Relaxed structures from a DFT study of these cases:
- a Si dangling bond (backed by two Ge and one O) with added F near the interface of HfO2/SiO2 on Si0.75Ge0.25(001) strained to Si
- a Si dangling bond (backed by two Ge and one O) near the interface of HfO2/SiO2 on Si0.75Ge0.25(001) strained to Si

They can include metastable forms and reference structures, such as a clean host or a free molecule. Learned potentials proposed many of the starting structures, and made any amorphous part.

A periodic cell (FGe22H3Hf33O130Si100), relaxed in r2SCAN:
289
Lattice="10.8885 0 0 0 10.8885 0 1.0626 -0.3853 38.1647" pbc="T T T"
O 2.838 2.774 0.086
O 8.314 8.136 0.132
Si 4.048 3.866 0.227
Si 9.476 9.274 0.205
Si 1.587 1.761 0.328
Si 1.988 7.049 0.306
Si 4.051 9.377 0.326
Si 7.211 6.978 0.401
Si 7.506 1.806 0.49
Si 9.144 3.576 0.493
Ge 2.816 0.071 1.546
Si 0.239 8.138 1.508
Si 8.514 0.054 1.64
Si 5.677 2.775 1.609
Si 3.069 5.504 1.648
Ge 5.597 8.172 1.637
Ge 8.304 5.392 1.741
Ge 0.064 2.757 1.773
Si 4.294 1.379 2.942
Ge 1.557 4.21 3.006
Si 9.806 6.791 2.971
Si 1.518 9.522 2.975
Ge 7.021 9.615 2.974
Si 6.914 4.092 3.138
Si 4.334 6.805 3.117
Si 9.765 1.293 3.181
Si 5.612 0.042 4.377
Ge 2.932 2.737 4.365
Si 8.345 2.715 4.432
Si 0.201 5.508 4.441
Si 2.911 8.201 4.375
Ge 8.401 8.162 4.355
Si 0.258 -0.045 4.475
Si 5.649 5.472 4.52
Si 1.588 1.368 5.809
Si 6.974 1.369 5.759
Si 4.257 4.106 5.792
Si 9.732 4.097 5.785
Si 7.04 6.832 5.829
Si 1.566 6.855 5.762
Si 9.74 9.52 5.781
Si 4.285 9.55 5.774
Ge 8.355 0.005 7.142
Si 2.965 0.043 7.172
Si 0.207 2.733 7.164
Ge 5.611 2.719 7.152
Ge 2.905 5.483 7.168
Si 8.408 5.474 7.177
Ge 11.068 8.149 7.177
Si 5.655 8.196 7.171
Si 9.734 1.372 8.532
Ge 6.997 4.122 8.547
Ge 1.568 9.569 8.549
Si 4.291 1.372 8.593
Si 1.541 4.106 8.555
Si 4.314 6.821 8.552
Si 9.722 6.8 8.606
Si 7.007 9.537 8.568
Si 5.688 0.029 9.94
Si 11.034 0.003 9.918
Si 2.945 2.794 9.908
Ge 8.356 2.701 9.956
Si 11.092 5.447 9.957
Si 5.63 5.47 9.952
Ge 2.959 8.176 9.963
Si 8.358 8.184 9.95
Si 1.55 1.397 11.141
Si 9.699 4.113 11.294
Si 1.559 6.806 11.335
Si 6.982 6.83 11.297
Si 4.37 9.562 11.296
Si 6.999 1.343 11.404
Si 4.306 4.114 11.365
Si 9.693 9.544 11.36
Ge 2.955 0.106 12.517
Ge 11.053 2.658 12.556
Si 2.973 5.532 12.713
Ge 8.33 5.473 12.704
Si 11.092 8.179 12.69
Si 8.333 -0.025 12.807
Si 5.657 2.73 12.771
Ge 5.678 8.19 12.758
Ge 1.559 4.07 13.897
Si 1.641 9.594 13.885
Si 4.283 1.329 14.086
Si 9.764 1.317 14.076
Si 9.74 6.846 14.089
Si 6.98 4.099 14.172
Si 4.232 6.908 14.196
Ge 7.031 9.521 14.36
Si 2.636 2.499 15.243
Si 10.914 5.209 15.245
Si 0.54 0.172 15.311
Si 8.707 2.965 15.333
Si 3.253 8.766 15.364
Si 5.05 10.414 15.411
Si 5.834 5.754 15.459
Si 8.249 7.83 15.637
O 1.565 1.371 15.754
O 9.813 4.098 15.812
O 7.058 6.746 15.898
H 0.795 5.818 16.351
O 3.064 3.299 16.589
O 8.171 2.188 16.67
O 11.181 10.239 16.716
H 5.289 -0.041 16.819
O 2.467 8.642 16.833
O 5.109 5.405 16.879
O 8.895 8.069 17.133
Si 1.268 9.356 17.69
Si 2.591 3.373 18.133
O 6.469 3.544 18.055
Si 7.854 2.71 18.169
O 1.065 3.966 18.241
O 10.029 5.901 18.17
Si 5.31 4.647 18.285
Si 9.782 7.49 18.372
O 11.214 8.243 18.391
O 9.222 3.459 18.662
O 2.682 1.895 18.755
O 3.823 4.215 18.804
Si 10.499 4.48 18.817
O 1.956 10.259 18.845
O 7.446 1.493 19.127
O 5.947 5.572 19.454
Si 2.061 0.749 19.693
O 8.999 7.731 19.801
O 0.559 1.27 20.055
O 6.66 10.066 20.147
Si 7.525 0.542 20.418
O 10.726 4.726 20.389
O 9.121 0.251 20.607
O 2.921 0.561 21.042
Si 6.384 5.183 20.968
Si 10.384 1.026 21.222
O 7.828 4.525 21.24
Si 9.193 7.985 21.395
Hf 5.994 8.794 21.478
O 5.28 4.151 21.597
O 6.381 6.655 21.673
O 7.067 1.209 21.808
O 3.247 5.749 21.826
O 10.363 8.948 21.751
Hf 9.712 4.457 21.995
O 4.143 8.222 22.044
O 10.025 2.41 22.066
O 9.319 6.574 22.246
O 7.853 8.566 22.222
O 2.849 3.132 22.328
O 1.544 7.688 22.314
Si 3.885 4.357 22.354
O 11.039 0.274 22.502
Si 3.008 7.177 22.533
O 5.386 10.271 22.74
Hf 3.144 1.025 22.952
O 11.288 4.806 23.309
Hf 0.689 9.226 23.29
Hf 7.577 6.63 23.498
O 2.58 9.946 23.454
Hf 6.574 0.842 23.698
O 4.898 1.95 23.747
O 1.586 1.805 23.897
O 3.836 4.592 24.011
O 6.465 5 23.981
Hf 10.43 1.531 24.124
O 8.855 4.856 24.114
O 8.404 1.973 24.169
O 3.342 7.199 24.208
O 5.875 7.608 24.203
Hf 1.842 3.82 24.336
Hf 4.433 9.186 24.29
O 11.457 7.82 24.824
Hf 10.425 6.024 24.897
O 10.631 10.592 24.898
O 8.726 7.445 24.951
Hf 5.034 5.915 25.146
O 6.215 10.139 25.055
O 3.711 0.328 25.22
Hf 7.497 3.598 25.174
O 10.995 3.065 25.421
O 1.375 5.472 25.629
O 6.576 1.663 25.708
Hf 4.537 2.19 25.884
O 2.712 3.002 26.061
O 5.582 4.003 26.091
Hf 2.151 7.308 26.172
O 3.711 8.763 26.192
O 6.695 6.263 26.484
O 3.755 6.014 26.669
O 8.598 9.76 26.685
O 9.786 5.986 26.771
Hf 6.813 -0.255 26.92
Hf 8.293 7.577 26.947
O 1.451 0.766 27.011
O 1.276 9.11 27.03
Hf 10.517 10.41 26.952
O 7.991 3.748 27.066
Hf 3.015 10.464 27.066
O 9.919 1.443 27.193
Hf 0.935 2.705 27.319
O 4.687 0.879 27.514
O 6.49 8.805 27.719
Hf 6.505 4.906 28.052
O 1.939 6.893 28.232
O 9.969 7.936 28.182
O 7.262 1.123 28.352
O 10.385 3.904 28.362
Hf 8.872 2.486 28.537
O 2.237 3.781 28.48
O 4.9 3.657 28.614
Hf 3.374 5.462 28.654
O 8.019 6.162 28.708
Hf 9.951 5.845 28.912
O 5.219 6.378 29.008
O 2.767 9.708 29.028
O 10.615 10.324 29.036
Hf 0.83 8.502 29.139
Hf 5.593 1.87 29.365
O 0.921 1.857 29.507
O 7.294 3.46 29.562
Hf 5.761 8.317 29.551
O 5.405 10.473 29.82
O 3.724 1.496 30.056
O 11.064 6.928 30.276
O 9.274 1.872 30.432
Hf 2.353 2.959 30.36
O 2.9 5.104 30.54
O 7.378 8.19 30.527
Hf 10.895 0.481 30.745
Hf 3.602 10.35 30.681
O 9.533 4.659 30.893
O 0.916 9.352 31.047
O 4.399 8.459 31.052
O 5.845 2.496 31.397
Hf 7.924 3.234 31.553
O 1.942 0.848 31.761
O 1.049 3.679 31.81
Si 10.571 4.495 32.111
Si 7.705 8.394 32.096
O 3.496 3.371 32.229
O 7.066 4.92 32.227
Hf 11.159 7.86 32.302
O 9.875 0.083 32.435
O 2.388 7.204 32.423
O 9.167 7.835 32.364
O 7.456 9.943 32.463
Hf 2.508 5.176 32.617
Si 4.827 2.592 32.672
O 7.799 1.695 32.784
O 11.228 5.804 32.78
O 6.494 7.581 32.913
O 3.206 9.828 32.86
O 4.257 1.108 33.043
Si 8.401 0.235 33.078
Si 2.744 0.466 33.149
O 4.716 5.934 33.098
Hf 4.049 7.943 33.126
O 9.746 3.576 33.207
Si 6.366 5.928 33.243
O 5.434 3.313 34.005
O 11.194 8.71 34.094
O 1.918 0.772 34.466
O 2.43 5.176 34.581
O 8.255 0.051 34.7
O 7.178 5.825 34.657
Si 9.968 3.422 34.869
O 3.405 7.591 34.98
O 11.498 2.877 35.206
O 8.778 2.493 35.407
O 9.631 4.902 35.412
O 9.252 7.457 35.398
O 3.48 2.535 35.483
Si 5.108 2.789 35.532
Si 10.75 8.125 35.523
Si 1.947 1.957 35.582
Si 8.482 6.048 35.611
Si 2.429 6.428 35.601
Si 7.797 1.223 35.712
O 6.189 1.562 35.668
O 11.81 6.958 35.887
O 5.437 3.785 36.785
O 10.812 9.199 36.773
O 1.845 1.271 37.047
O 2.842 5.856 37.072
O 7.872 5.965 37.115
O 8.137 0.767 37.214
F 5.791 9.588 37.171
H 10.71 3.626 37.341
O 4.015 7.906 38.003

A periodic cell (FGe22H3Hf33O130Si100), relaxed in HSE06:
289
Lattice="10.8885 0 0 0 10.8885 0 1.0626 -0.3853 38.1647" pbc="T T T"
O 2.838 2.76 0.109
Si 4.044 3.853 0.239
O 8.313 8.13 0.157
Si 9.474 9.265 0.217
Si 1.589 1.748 0.339
Si 1.981 7.044 0.312
Si 4.043 9.37 0.333
Si 7.208 6.976 0.411
Si 7.498 1.8 0.507
Si 9.131 3.564 0.512
Si 0.235 8.131 1.518
Si 8.51 0.045 1.645
Ge 2.812 0.064 1.561
Si 5.671 2.768 1.624
Si 3.063 5.496 1.649
Ge 5.59 8.166 1.645
Ge 0.059 2.748 1.779
Ge 8.296 5.385 1.753
Si 4.291 1.371 2.952
Ge 1.551 4.205 3.007
Si 9.804 6.784 2.977
Si 1.512 9.513 2.984
Ge 7.015 9.61 2.979
Si 6.906 4.084 3.148
Si 4.327 6.794 3.122
Si 9.76 1.282 3.186
Si 5.607 0.036 4.382
Ge 2.926 2.73 4.366
Si 8.341 2.707 4.432
Si 0.195 5.501 4.444
Si 2.908 8.194 4.376
Ge 8.396 8.155 4.356
Si 5.643 5.465 4.525
Si 0.253 10.836 4.48
Si 1.582 1.362 5.81
Si 6.97 1.363 5.756
Si 4.25 4.1 5.792
Si 9.728 4.089 5.784
Si 1.561 6.849 5.758
Si 7.035 6.825 5.83
Si 4.28 9.543 5.773
Si 9.735 9.514 5.781
Ge 8.35 -0.001 7.138
Ge 5.605 2.712 7.147
Si 2.961 0.038 7.168
Si 0.203 2.727 7.161
Ge 2.899 5.478 7.165
Si 8.405 5.467 7.172
Ge 11.064 8.142 7.174
Si 5.651 8.19 7.168
Si 9.731 1.366 8.526
Si 1.535 4.1 8.549
Ge 6.993 4.116 8.541
Si 4.311 6.816 8.545
Ge 1.564 9.564 8.543
Si 4.286 1.365 8.589
Si 9.717 6.792 8.601
Si 7.002 9.531 8.562
Si 5.685 0.023 9.931
Si 11.029 -0.002 9.908
Ge 8.352 2.695 9.948
Si 2.941 2.79 9.898
Si 11.09 5.442 9.948
Si 5.625 5.465 9.941
Si 8.354 8.179 9.939
Ge 2.958 8.172 9.955
Si 1.545 1.392 11.125
Si 9.696 4.11 11.282
Si 1.555 6.801 11.324
Si 6.977 6.826 11.28
Si 9.689 9.539 11.346
Si 4.369 9.558 11.286
Si 6.993 1.337 11.395
Si 4.302 4.11 11.352
Ge 2.952 0.105 12.501
Ge 11.049 2.652 12.54
Si 2.974 5.533 12.697
Ge 8.325 5.473 12.684
Ge 5.678 8.185 12.745
Si 11.088 8.175 12.673
Si 8.33 -0.031 12.791
Si 5.651 2.727 12.755
Ge 1.558 4.069 13.874
Si 1.639 9.589 13.864
Si 4.28 1.327 14.069
Si 9.759 1.311 14.059
Si 6.975 4.098 14.148
Si 9.733 6.846 14.069
Si 4.233 6.906 14.183
Ge 7.03 9.515 14.343
Si 2.632 2.497 15.223
Si 10.904 5.204 15.216
Si 0.54 0.17 15.286
Si 8.697 2.961 15.308
Si 3.253 8.766 15.339
Si 5.838 5.752 15.443
Si 5.048 10.411 15.385
Si 8.248 7.826 15.624
O 1.56 1.37 15.717
O 9.8 4.096 15.771
O 7.06 6.744 15.875
H 0.773 5.808 16.331
O 8.16 2.196 16.648
O 3.049 3.292 16.572
O 11.19 10.243 16.693
H 5.286 -0.05 16.793
O 2.474 8.652 16.811
O 5.125 5.393 16.864
O 8.896 8.063 17.118
Si 1.276 9.364 17.666
Si 2.583 3.377 18.115
O 6.466 3.534 18.055
Si 7.857 2.711 18.15
O 1.065 3.98 18.231
O 10.041 5.912 18.165
Si 5.312 4.641 18.271
Si 9.79 7.499 18.357
O 11.22 8.252 18.363
O 9.22 3.473 18.628
O 2.663 1.904 18.743
O 3.822 4.212 18.777
Si 10.498 4.487 18.804
O 1.959 10.265 18.822
O 7.469 1.492 19.112
O 5.941 5.562 19.445
Si 2.053 0.752 19.675
O 9.02 7.747 19.789
O 11.437 1.252 20.045
O 6.656 10.073 20.13
Si 7.523 0.544 20.405
O 10.708 4.712 20.376
O 9.114 0.249 20.612
O 2.915 0.574 21.023
Si 6.372 5.184 20.962
Si 10.379 1.022 21.216
O 7.812 4.529 21.245
Si 9.191 7.982 21.386
Hf 5.989 8.793 21.454
O 5.265 4.162 21.594
O 6.366 6.656 21.661
O 7.056 1.21 21.791
O 3.237 5.761 21.831
O 10.35 8.941 21.779
Hf 9.701 4.456 21.987
O 4.146 8.228 22.04
O 10.024 2.406 22.057
O 9.307 6.568 22.228
O 7.843 8.552 22.197
O 2.843 3.148 22.33
O 1.551 7.707 22.312
Si 3.876 4.371 22.354
O 11.036 0.275 22.496
Si 3.009 7.19 22.533
O 5.409 10.255 22.736
Hf 3.127 1.035 22.932
O 11.267 4.801 23.31
Hf 0.693 9.235 23.293
O 2.589 9.959 23.444
Hf 7.567 6.631 23.485
Hf 6.571 0.846 23.682
O 4.881 1.933 23.732
O 1.577 1.819 23.88
O 3.831 4.601 24.009
O 6.461 5.006 23.986
Hf 10.429 1.542 24.111
O 8.845 4.862 24.105
O 8.398 1.981 24.161
O 3.341 7.212 24.205
O 5.872 7.605 24.207
Hf 1.835 3.829 24.336
Hf 4.437 9.193 24.287
O 11.453 7.827 24.822
Hf 10.416 6.031 24.888
O 8.718 7.436 24.942
O 10.634 10.611 24.896
O 6.213 10.153 25.053
O 3.705 0.328 25.23
Hf 7.489 3.605 25.176
Hf 5.033 5.915 25.151
O 10.997 3.061 25.419
O 1.367 5.482 25.614
O 6.566 1.675 25.685
Hf 4.528 2.184 25.866
O 2.706 3.004 26.051
O 5.575 4.005 26.093
Hf 2.148 7.313 26.171
O 3.701 8.771 26.186
O 6.69 6.265 26.49
O 3.745 6.023 26.669
O 8.603 9.763 26.681
O 9.78 5.994 26.765
Hf 6.82 -0.249 26.914
Hf 8.295 7.576 26.942
O 1.453 0.769 27.019
O 1.275 9.117 27.034
Hf 10.522 10.424 26.95
O 7.978 3.75 27.07
Hf 3.015 10.466 27.073
O 9.925 1.452 27.204
Hf 0.932 2.707 27.32
O 4.686 0.895 27.508
O 6.5 8.82 27.724
Hf 6.505 4.914 28.059
O 1.934 6.895 28.227
O 9.969 7.929 28.181
O 7.255 1.136 28.341
O 10.381 3.91 28.36
Hf 8.867 2.494 28.54
O 2.237 3.78 28.48
O 4.903 3.677 28.632
Hf 3.373 5.465 28.653
O 8.02 6.169 28.705
Hf 9.953 5.854 28.907
O 5.211 6.394 29.006
O 2.769 9.709 29.035
O 10.618 10.323 29.03
Hf 0.827 8.505 29.137
Hf 5.59 1.877 29.363
O 0.918 1.864 29.519
O 7.293 3.46 29.569
Hf 5.764 8.33 29.555
O 5.4 10.48 29.81
O 3.726 1.503 30.059
O 11.06 6.932 30.272
O 9.264 1.865 30.427
Hf 2.353 2.966 30.362
O 2.888 5.102 30.536
O 7.376 8.209 30.537
Hf 10.889 0.48 30.742
Hf 3.605 10.36 30.685
O 9.541 4.642 30.913
O 0.9 9.351 31.044
O 4.413 8.479 31.062
O 5.852 2.489 31.405
Hf 7.926 3.233 31.559
O 1.943 0.839 31.761
O 1.063 3.68 31.823
Si 10.582 4.488 32.127
Si 7.713 8.402 32.102
O 3.509 3.383 32.22
O 7.071 4.915 32.245
Hf 11.161 7.858 32.304
O 9.879 0.09 32.436
O 2.399 7.209 32.425
O 9.172 7.84 32.359
O 7.467 9.946 32.481
Hf 2.517 5.183 32.617
Si 4.827 2.593 32.673
O 7.815 1.699 32.791
O 11.242 5.804 32.773
O 6.509 7.583 32.918
O 3.211 9.834 32.863
O 4.247 1.114 33.038
Si 8.412 0.24 33.087
O 4.731 5.948 33.106
Hf 4.057 7.949 33.133
Si 2.741 0.468 33.151
O 9.774 3.577 33.234
Si 6.379 5.934 33.253
O 5.423 3.304 34.013
O 11.186 8.701 34.101
O 1.917 0.778 34.465
O 2.438 5.19 34.579
O 8.269 0.057 34.708
O 7.187 5.834 34.666
Si 9.983 3.42 34.893
O 3.415 7.597 34.984
O 11.509 2.875 35.239
O 8.797 2.486 35.421
O 9.629 4.894 35.435
O 9.263 7.447 35.414
O 3.486 2.518 35.498
Si 5.111 2.777 35.539
Si 10.756 8.121 35.532
Si 1.954 1.946 35.597
Si 8.486 6.045 35.625
Si 2.44 6.436 35.602
Si 7.808 1.225 35.721
O 6.202 1.562 35.665
O 11.825 6.966 35.891
O 5.436 3.763 36.799
O 10.812 9.187 36.788
O 1.86 1.249 37.054
O 2.845 5.863 37.073
O 7.87 5.97 37.124
O 8.132 0.776 37.226
F 5.778 9.577 37.177
H 10.684 3.613 37.357
O 3.999 7.907 38.022
